Relaxed structures: amorphous Mg50Al28Si22 oxide

A learned potential made each cell by melting and quenching, and set its density. DFT then relaxed only the atoms.

A cell of the glass (Al10Mg17O46Si7), relaxed in r2SCAN:
80
Lattice="9.8572 0 0 0 9.8572 0 0 0 9.8572" pbc="T T T"
O 1.859 2.815 0.21
O 5.875 6.42 0.183
O 3.521 8.786 0.19
O 9.731 0.825 0.309
Al 5.153 2.32 0.35
O 9.209 5.072 0.304
Mg 5.546 8.534 0.255
O 6.874 2.112 0.672
O 1.444 7.071 0.655
Mg 7.386 5.834 1.384
Al 0.459 5.825 1.512
Al 2.504 8.264 1.543
O 4.3 1.962 1.863
Mg 9.642 0.318 2.142
Mg 2.686 3.328 2.135
O 5.532 9.383 2.06
Al 7.428 2.646 2.276
O 9.026 6.745 2.277
O 6.958 4.278 2.395
O 1.631 9.547 2.427
O 1.432 4.833 2.501
O 3.337 7.345 2.73
Si 5.084 0.885 2.825
O 9.043 2.181 2.86
O 6.687 6.92 3.199
O 8.457 9.102 3.334
O 6.423 1.64 3.397
Mg 5.011 7.978 3.401
Si 8.211 7.494 3.475
Mg 2.628 5.85 3.721
O 3.863 4.317 3.757
Mg 5.747 4.818 3.768
Al 2.267 0.383 3.922
O 4.033 0.422 3.982
O 1.855 2.15 3.951
Al 0.168 2.733 4.268
Mg 7.773 0.664 4.589
O 8.696 7.025 4.945
Mg 3.294 3.115 5.176
O 4.734 7.442 5.245
O 0.078 4.158 5.325
O 1.652 9.416 5.345
O 9.267 1.633 5.458
O 6.633 4.329 5.486
O 1.798 6.47 5.498
O 6.489 0.011 5.8
Mg 0.375 7.912 5.77
Mg 7.531 5.959 6.104
Mg 3.038 8.007 6.107
Al 5.675 8.444 6.277
Al 1.256 5.016 6.357
O 4.699 2.704 6.47
Mg 8.763 3.163 6.705
Mg 0.557 0.648 6.762
Si 5.978 3.636 6.809
O 2.339 3.754 6.768
O 6.899 7.509 7.13
O 9.161 9.007 7.102
Mg 5.562 1.036 7.207
O 4.424 9.194 7.283
O 6.985 2.525 7.493
O 8.444 4.975 7.514
O 5.676 4.908 7.777
O 2.084 8.309 7.83
O 0.879 5.829 8.031
Si 7.983 8.382 8.008
O 9.641 2.273 8.193
O 1.925 1.022 8.255
Mg 3.148 2.941 8.352
Al 3.22 9.641 8.523
Si 9.211 5.724 8.682
O 3.568 6.076 8.747
O 4.456 1.357 8.916
Al 2.093 6.934 8.857
O 7.11 9.434 8.902
O 8.657 7.234 8.97
Mg 8.01 1.418 9.106
Si 4.946 5.397 9.163
Si 0.868 1.787 9.323
O 4.552 3.944 9.839

A cell of the glass (Al10Mg17O48Si8), relaxed in r2SCAN:
83
Lattice="10.0052 0 0 0 10.0052 0 0 0 10.0052" pbc="T T T"
Al 6.136 7.472 0.124
O 5.415 5.896 0.167
Mg 3.681 0.43 0.326
Mg 1.038 5.526 0.415
Al 5.906 1.986 0.647
O 1.051 8.689 0.775
O 6.856 3.434 0.899
O 2.904 4.953 0.909
O 4.257 2.396 1.056
Mg 2.418 3.014 1.113
Si 0.554 0.19 1.243
Mg 4.841 4.37 1.192
O 1.975 1.018 1.434
O 6.509 8.321 1.57
O 6.703 1.006 1.92
O 9.595 3.219 1.933
O 4.399 9.813 2.14
O 0.927 6.139 2.254
Si 5.987 9.589 2.379
O 9.633 0.127 2.51
Mg 7.779 2.599 2.504
Mg 2.857 5.392 2.891
Mg 3.212 1.11 3.129
O 1.977 3.42 3.102
O 4.615 4.511 3.077
Si 0.389 3.377 3.351
Si 0.051 6.343 3.56
O 8.497 6.77 3.599
O 6.896 3.55 3.98
O 6.407 9.338 3.966
Si 5.262 3.572 4.196
O 9.863 4.77 4.154
O 4.663 2.041 4.274
Mg 10.004 0.204 4.366
O 9.89 2.218 4.37
O 3.653 6.842 4.384
O 2.211 9.877 4.397
Al 7.543 8.009 4.525
O 0.944 7.263 4.571
Al 2.518 8.123 4.737
Mg 7.767 5.13 4.826
Mg 5.696 0.681 5.276
O 6.529 6.719 5.258
O 8.816 8.904 5.317
O 4.972 4.399 5.607
Al 4.843 6.226 5.617
Mg 9.931 2.559 6.251
Mg 0.318 8.041 6.3
Mg 2.287 0.443 6.431
O 8.41 3.995 6.497
O 2.377 8.436 6.495
O 6.465 1.938 6.558
O 0.354 0.726 6.766
O 4.898 9.66 6.764
O 2.9 2.12 7.126
O 0.981 4.019 7.097
O 9.196 6.604 7.091
Mg 4.765 3.193 7.221
O 4.313 6.714 7.225
Si 7.41 2.958 7.366
Al 9.566 4.98 7.594
Al 3.903 8.376 7.581
Si 2.199 3.31 7.997
O 7.77 9.427 8.044
O 8.592 2.135 8.149
Al 9.327 0.432 8.21
O 6.443 3.89 8.215
O 3.478 4.229 8.234
Al 8.496 7.778 8.235
Al 6.029 9.847 8.157
O 0.113 8.648 8.36
O 2.765 9.27 8.861
O 5.234 8.467 8.988
Mg 3.711 5.879 9.097
O 1.846 6.782 9.11
O 5.534 1.089 9.232
O 9.33 4.746 9.318
Si 1.485 8.332 9.274
O 1.47 2.957 9.398
O 7.665 6.948 9.443
Mg 7.236 4.984 9.674
O 9.763 0.808 9.93
Mg 9.555 2.831 9.917

A cell of the glass (Al10Mg17O46Si7), relaxed in r2SCAN:
80
Lattice="9.8572 0 0 0 9.8572 0 0 0 9.8572" pbc="T T T"
O 2.948 0.629 0.129
O 7.588 2.777 0.074
O 5.601 1.076 0.435
O 6.351 8.054 0.415
Mg 1.281 6.916 0.503
O 8.26 0.308 0.664
O 2.808 3.698 0.68
Mg 8.804 5.388 0.725
O 9.063 7.451 0.747
Mg 4.646 9.125 0.69
Al 6.316 6.321 0.751
Si 7.104 1.463 0.888
O 0.52 2.491 1.037
O 4.612 5.867 1.068
Mg 0.448 0.539 1.244
O 0.766 5.15 1.621
Si 1.479 3.676 1.656
O 1.48 8.201 2.023
O 7.286 5.532 2.086
O 7.203 1.819 2.508
O 4.154 8.531 2.485
Mg 9.45 8.024 2.701
Mg 6.708 3.726 2.86
O 4.777 3.837 2.899
Al 4.449 5.576 2.879
O 9.533 0.205 3.137
Si 2.737 7.985 3.061
O 2.053 3.356 3.172
O 2.888 6.336 3.314
Al 7.964 0.806 3.785
Al 3.702 2.807 3.908
Mg 5.234 9.345 3.91
O 5.52 6.358 4.019
O 4.313 1.204 4.246
Mg 7.533 6.075 4.225
O 7.16 9.173 4.157
O 9.47 6.947 4.4
O 2.377 8.828 4.389
Mg 0.906 0.192 4.601
O 7.427 4.131 4.621
Mg 2.026 4.988 4.716
O 7.901 1.67 5.345
O 3.534 3.899 5.275
O 1.831 1.527 5.526
Mg 3.432 0.163 5.735
Al 5.365 6.793 5.711
Si 0.358 7.303 5.817
O 4.993 8.548 5.846
Si 7.319 3.117 5.888
O 1.834 6.612 5.967
O 7.087 6.804 6.116
O 0.136 8.931 6.099
Mg 7.113 8.807 6.18
O 1.09 3.976 6.516
O 5.818 3.025 6.578
Si 1.592 2.436 6.814
O 4.465 5.814 6.844
Al 4.281 3.926 6.875
O 8.074 3.743 7.196
O 9.641 6.58 7.17
Mg 3.183 7.223 7.436
O 2.685 9.295 7.407
Mg 7.965 5.75 7.53
O 3.007 2.592 7.613
O 0.397 1.629 7.717
Al 0.913 5.267 7.732
Al 9.764 9.73 7.698
O 8.122 9.117 8.02
Mg 6.581 3.727 8.569
O 2.316 5.796 8.73
O 4.682 3.979 8.758
O 9.715 4.747 8.986
Si 2.436 9.338 8.997
Mg 9.385 2.874 9.072
O 7.079 5.563 9.242
O 0.789 9.248 9.197
Mg 3.836 2.257 9.51
O 3.203 8 9.505
Al 3.617 5.007 9.695
Al 7.953 8.583 9.747

A cell of the glass (Al8Mg17O45Si8), relaxed in r2SCAN:
78
Lattice="9.816 0 0 0 9.816 0 0 0 9.816" pbc="T T T"
Mg 5.91 8.331 0.23
Mg 5.62 4.624 0.407
O 1.587 0.111 0.503
Si 2.808 1.137 0.773
Mg 7.11 1.551 0.96
Al 8.384 4.143 1.122
O 2.149 6.603 1.102
O 8.586 0.129 1.243
Si 0.517 6.468 1.173
Mg 0.201 1.5 1.375
O 2.146 2.399 1.568
O 0.135 4.978 1.647
O 5.782 2.951 1.716
O 5.053 6.205 1.655
O 3.955 0.571 1.801
O 7.14 7.887 1.851
Si 8.5 8.698 2.222
O 0.007 7.621 2.305
O 8.693 2.745 2.367
O 7.403 4.989 2.398
Al 3.448 6.317 2.35
Mg 3.967 2.711 2.612
Al 6.532 6.44 2.715
O 3.193 7.763 3.239
Al 3.615 9.485 3.287
Mg 9.737 4.078 3.396
O 3.259 4.853 3.404
Mg 7.097 3.282 3.47
O 8.497 9.281 3.714
O 1.969 0.109 3.838
Mg 1.358 8.014 4.024
O 5.04 9.571 4.27
O 3.668 2.023 4.425
O 6.605 6.785 4.405
O 1.401 3.437 4.694
O 8.415 4.144 4.791
Si 2.444 4.746 4.83
Al 1.95 1.548 4.879
O 1.515 6.07 5.015
O 6.336 2.215 5.071
Si 8.937 9.656 5.223
O 9.751 1.271 5.265
Al 4.842 1.096 5.442
Mg 5.981 8.314 5.46
Mg 7.582 5.647 5.63
O 0.278 8.564 5.665
Mg 9.545 3.146 5.934
O 7.623 9.419 6.127
O 3.34 4.447 6.209
O 6.083 4.483 6.485
O 2.379 1.245 6.558
Si 6.441 2.871 6.557
O 4.767 6.691 6.595
Mg 0.668 6.88 6.695
O 4.872 9.609 6.789
Si 4.648 5.167 7.047
O 8.791 6.058 7.083
Mg 1.136 9.739 7.217
O 5.162 2.163 7.26
O 7.909 2.681 7.258
Mg 3.816 8.095 7.416
Mg 2.759 2.799 7.701
O 0.622 3.088 7.735
O 1.914 7.997 7.736
Mg 7.687 9.422 8.102
O 9.369 0.663 8.16
Si 9.17 2.259 8.303
Al 4.819 0.612 8.428
O 4.42 4.734 8.571
Al 8.197 6.334 8.705
O 7.113 7.677 8.691
O 3.503 1.628 9.184
O 4.167 8.767 9.222
O 6.353 0.499 9.308
O 7.515 4.965 9.601
O 9.695 6.844 9.587
Mg 2.293 8.225 9.648
O 8.757 2.627 9.814

A cell of the glass (Al10Mg17O46Si7), relaxed in r2SCAN:
80
Lattice="9.8572 0 0 0 9.8572 0 0 0 9.8572" pbc="T T T"
Mg 4.247 2.465 0.342
O 0.064 8.792 0.296
Mg 8.009 1.867 0.383
O 2.746 1.003 0.636
O 0.344 5.948 0.806
Si 3.346 9.304 0.786
O 4.919 5.696 0.884
O 7.484 6.667 0.866
O 8.635 3.602 0.988
O 4.882 9.461 1.264
O 7.707 0.011 1.403
Mg 1.501 4.44 1.447
O 2.492 8.173 1.556
Si 9.287 9.392 1.724
Al 8.903 6.589 1.876
O 4.488 3.359 1.991
Si 4.393 4.926 2.246
O 0.158 0.822 2.294
Al 8.965 3.736 2.725
O 2.841 5.357 2.673
O 9.405 8.067 2.685
Mg 6.028 9.553 2.897
O 0.835 3.457 3.107
O 8.745 5.44 3.153
Mg 2.063 7.291 3.275
O 5.361 5.331 3.501
Mg 1.242 1.501 3.695
O 7.794 3.073 3.845
O 6.452 7.816 3.844
O 4.379 0.283 4.292
Al 6.475 4.154 4.274
O 3.823 7.503 4.306
O 1.839 9.23 4.35
Mg 1.999 4.435 4.467
O 7.163 0.271 4.744
Si 3.385 8.961 4.836
Mg 8.832 6.155 4.96
Al 5.361 6.588 4.977
O 2.659 2.299 5.063
O 5.406 3.11 5.116
O 1.033 6.135 5.138
Si 7.064 8.578 5.148
Al 4.387 1.763 5.321
O 6.994 5.415 5.432
Mg 7.919 1.914 5.487
O 0.108 1.48 5.574
O 8.538 8.017 5.614
Mg 0.215 9.247 5.554
O 6.059 7.901 6.264
Al 1.444 2.33 6.382
O 4.518 5.753 6.434
O 3.343 8.854 6.455
O 1.537 4.053 6.72
O 4.871 1.167 6.933
Al 1.035 5.814 6.928
Mg 6.028 4.556 7.013
O 7.099 2.695 7.2
Mg 7.648 7.301 7.52
O 0.756 9.071 7.466
O 9.283 5.996 7.608
Mg 4.207 7.363 7.579
Al 2.414 9.608 7.69
O 2.124 1.493 7.804
Si 5.758 2.105 7.903
Mg 3.093 4.447 8.069
O 2.273 6.296 8.136
O 4.747 3.371 8.326
O 7.827 9.113 8.315
O 6.831 5.358 8.685
Al 9.421 9.596 8.66
O 5.611 7.564 9.039
O 3.126 8.803 9.063
O 9.693 1.423 9.204
O 6.092 1.488 9.398
Mg 8.746 5.076 9.368
Al 1.52 1.892 9.49
O 2.191 3.489 9.739
Mg 6.39 9.311 9.691
Mg 1.505 7.342 9.76
Si 6.163 6.288 9.855

A cell of the glass (Al10Mg17O48Si8), relaxed in r2SCAN:
83
Lattice="10.0052 0 0 0 10.0052 0 0 0 10.0052" pbc="T T T"
O 0.853 1.033 0.196
O 9.135 3.471 0.531
O 5.714 7.593 0.761
Mg 9.145 1.491 0.855
Mg 0.981 4.118 0.905
O 6.908 2.201 1.004
Si 7.607 3.691 1.021
Mg 1.858 9.36 1.004
O 8.484 9.56 0.952
O 3.01 3.829 1.156
Mg 7.239 6.419 1.276
O 1.046 6.032 1.516
O 5.561 0.056 1.693
O 3.368 8.311 1.831
Si 4.979 8.543 1.932
O 7.465 4.584 2.423
O 8.548 7.268 2.449
Si 8.946 8.853 2.364
Al 6.991 1.008 2.54
O 0.523 9.156 2.54
O 8.713 1.691 2.739
Si 2.739 3.381 2.706
Mg 2.553 6.468 2.713
O 1.052 3.328 2.779
O 3.209 1.931 3.117
O 5.405 8.063 3.455
O 7.818 9.415 3.473
O 3.232 4.668 3.606
Mg 8.819 5.726 3.651
O 6.182 1.828 3.819
Al 9.893 2.425 3.779
Mg 6.974 3.477 4.247
Mg 1.596 9.469 4.156
Mg 4.463 1.261 4.367
O 2.284 7.397 4.418
Al 6.907 8.164 4.409
O 8.907 3.724 4.619
O 0.639 1.297 4.909
O 7.317 6.499 4.873
O 3.252 9.904 5.142
O 0.176 5.925 5.205
Mg 3.97 4.439 5.402
Si 1.13 7.211 5.549
Mg 4.228 8.246 5.485
O 0.313 8.599 5.512
O 3.991 2.47 5.947
O 6.312 8.885 5.93
Mg 2.337 1.471 5.964
O 6.01 4.081 5.962
O 4.651 6.285 5.985
Al 9.467 4.538 6.071
Al 6.427 5.842 6.296
Mg 9.812 0.232 6.376
O 6.539 1.318 6.855
O 0.606 3.515 6.861
Al 5.419 2.646 7.001
O 1.84 7.083 7.008
O 2.915 4.705 7.134
O 8.201 5.025 7.134
Si 6.795 9.786 7.244
Al 3.515 6.384 7.433
O 1.466 0.6 7.599
O 8.408 9.605 7.56
O 4.025 8.135 7.68
Si 1.648 4.108 7.922
O 6.535 6.698 7.943
Mg 2.264 8.783 8.074
O 5.08 2.729 8.711
Al 7.766 5.671 8.662
O 6.066 9.382 8.671
O 2.195 2.85 8.806
Al 5.278 7.626 8.902
O 1.031 5.128 9.017
Si 1.942 1.267 9.051
O 4.194 6.078 9.054
Mg 8.957 8.732 9.238
O 3.201 0.367 9.537
O 0.983 8.245 9.525
O 8.78 6.734 9.638
Mg 4.257 4.212 9.666
Mg 5.242 1.004 9.787
O 6.924 4.794 9.98
Al 0.572 6.589 9.954
